Relaxed surfaces of NiCu2Sn3Li5 (I-4m2)

Miller indices refer to the conventional cell with roughly a = 4.3 Å, c = 17.8 Å. A slab's termination, or an adsorbate's site, needn't be the most stable one. Unless it was free, the lattice is the bulk crystal's, which may come from another functional.

A (103) slab (6 Cu, 15 Li, 3 Ni and 9 Sn atoms), relaxed in RPBE with the first 11 atoms held:
33
Lattice="4.4278 0 0 -2.2139 11.5554 0 0 0 24.3482" pbc="T T F"
Li 2.214 3.869 10.802
Li 0 7.776 10.841
Li 2.214 11.517 10.763
Cu 2.214 1.303 11.705
Cu 0 5.163 11.711
Ni 2.214 9.01 11.708
Sn 0 10.113 12.482
Sn 0 2.596 12.614
Sn 2.214 6.635 12.745
Li 2.214 11.497 13.455
Li 2.214 3.979 13.585
Li 0 2.513 7.227
Li 2.214 6.497 7.314
Li 0 10.221 7.499
Ni 0 0.041 8.3
Cu 2.214 3.795 8.299
Cu 0 7.707 8.344
Sn 2.214 1.154 8.842
Sn 0 5.127 8.753
Sn 2.214 9.122 9.013
Li 0 2.521 9.831
Li 2.214 6.473 9.986
Li 2.214 9.031 14.34
Li 2.214 1.301 14.429
Li 0 5.149 14.442
Ni 2.214 6.453 15.312
Cu 0 2.607 15.457
Cu 0 10.314 15.519
Sn 0 7.599 15.732
Sn 0 0.018 16.218
Sn 2.214 4.147 16.305
Li 2.214 8.86 17.035
Li 2.214 1.473 17.216

A (103) slab with H added as an adsorbate (12 Cu, 1 H, 30 Li, 6 Ni and 18 Sn atoms), relaxed in RPBE with the first 44 atoms held:
67
Lattice="8.8557 0 0 -2.2139 11.5554 0 0 0 24.3482" pbc="T T F"
Li 2.214 1.473 5.882
Li 6.642 1.473 5.882
Li 2.214 8.86 6.063
Li 6.642 8.86 6.063
Sn 2.214 4.147 6.793
Sn 6.642 4.147 6.793
Sn 0 0.018 6.88
Sn 4.428 0.018 6.88
Sn 0 7.599 7.366
Sn 4.428 7.599 7.366
Cu 0 2.607 7.641
Cu 4.428 2.607 7.641
Cu 0 10.314 7.579
Cu 4.428 10.314 7.579
Ni 2.214 6.453 7.787
Ni 6.642 6.453 7.787
Li 2.214 1.301 8.669
Li 6.642 1.301 8.669
Li 0 5.149 8.657
Li 4.428 5.149 8.657
Li 2.214 9.031 8.758
Li 6.642 9.031 8.758
Li 2.214 3.979 9.513
Li 6.642 3.979 9.513
Li 2.214 11.497 9.644
Li 6.642 11.497 9.644
Sn 2.214 6.635 10.353
Sn 6.642 6.635 10.353
Sn 0 2.596 10.484
Sn 4.428 2.596 10.484
Sn 0 10.113 10.616
Sn 4.428 10.113 10.616
Cu 2.214 1.303 11.393
Cu 6.642 1.303 11.393
Cu 0 5.163 11.387
Cu 4.428 5.163 11.387
Ni 2.214 9.01 11.39
Ni 6.642 9.01 11.39
Li 2.214 3.869 12.296
Li 6.642 3.869 12.296
Li 0 7.776 12.257
Li 4.428 7.776 12.257
Li 2.214 11.517 12.335
Li 6.642 11.517 12.335
Li 2.217 6.489 13.118
Li 6.639 6.474 13.116
Li -0.003 2.52 13.268
Li 4.429 2.531 13.295
Sn 6.646 9.137 14.114
Sn 2.213 9.181 14.069
Sn 2.219 1.106 14.213
Sn 6.632 1.109 14.222
Sn -0.001 5.121 14.351
Sn 4.426 5.118 14.367
Ni 0 0.034 14.783
Cu 2.218 3.755 14.791
Cu 6.634 3.757 14.791
Cu 0.011 7.713 14.755
Cu 4.42 7.714 14.756
Ni 4.425 0.025 15.027
Li 4.396 10.248 15.707
Li 0.047 10.255 15.723
Li 2.211 6.484 15.79
Li 6.645 6.474 15.79
Li -0.002 2.493 15.86
Li 4.425 2.36 15.988
H 4.358 0.508 16.503

A (103) slab with H added as an adsorbate (12 Cu, 1 H, 30 Li, 6 Ni and 18 Sn atoms), relaxed in RPBE with the first 44 atoms held:
67
Lattice="8.8557 0 0 -2.2139 11.5554 0 0 0 24.3482" pbc="T T F"
Li 2.214 1.473 5.882
Li 6.642 1.473 5.882
Li 2.214 8.86 6.063
Li 6.642 8.86 6.063
Sn 2.214 4.147 6.793
Sn 6.642 4.147 6.793
Sn 0 0.018 6.88
Sn 4.428 0.018 6.88
Sn 0 7.599 7.366
Sn 4.428 7.599 7.366
Cu 0 2.607 7.641
Cu 4.428 2.607 7.641
Cu 0 10.314 7.579
Cu 4.428 10.314 7.579
Ni 2.214 6.453 7.787
Ni 6.642 6.453 7.787
Li 2.214 1.301 8.669
Li 6.642 1.301 8.669
Li 0 5.149 8.657
Li 4.428 5.149 8.657
Li 2.214 9.031 8.758
Li 6.642 9.031 8.758
Li 2.214 3.979 9.513
Li 6.642 3.979 9.513
Li 2.214 11.497 9.644
Li 6.642 11.497 9.644
Sn 2.214 6.635 10.353
Sn 6.642 6.635 10.353
Sn 0 2.596 10.484
Sn 4.428 2.596 10.484
Sn 0 10.113 10.616
Sn 4.428 10.113 10.616
Cu 2.214 1.303 11.393
Cu 6.642 1.303 11.393
Cu 0 5.163 11.387
Cu 4.428 5.163 11.387
Ni 2.214 9.01 11.39
Ni 6.642 9.01 11.39
Li 2.214 3.869 12.296
Li 6.642 3.869 12.296
Li 0 7.776 12.257
Li 4.428 7.776 12.257
Li 2.214 11.517 12.335
Li 6.642 11.517 12.335
Li 2.216 6.477 13.121
Li 6.642 6.49 13.099
Li -0.016 2.514 13.32
Li 4.447 2.514 13.319
Sn 2.216 1.07 14.123
Sn 2.217 9.135 14.094
Sn 6.645 9.14 14.093
Sn 6.642 1.155 14.334
Sn -0.002 5.128 14.253
Sn 4.432 5.128 14.255
Ni 0.009 0.056 14.807
Ni 4.422 0.052 14.806
Cu 6.641 3.792 14.802
Cu 0.006 7.699 14.753
Cu 4.426 7.7 14.751
Cu 2.214 3.851 14.973
Li 0.002 10.219 15.62
Li 4.433 10.211 15.618
Li 2.216 6.44 15.815
Li 6.643 6.479 15.761
Li 0.319 2.558 16.026
Li 4.108 2.558 16.026
H 2.214 3.24 16.482
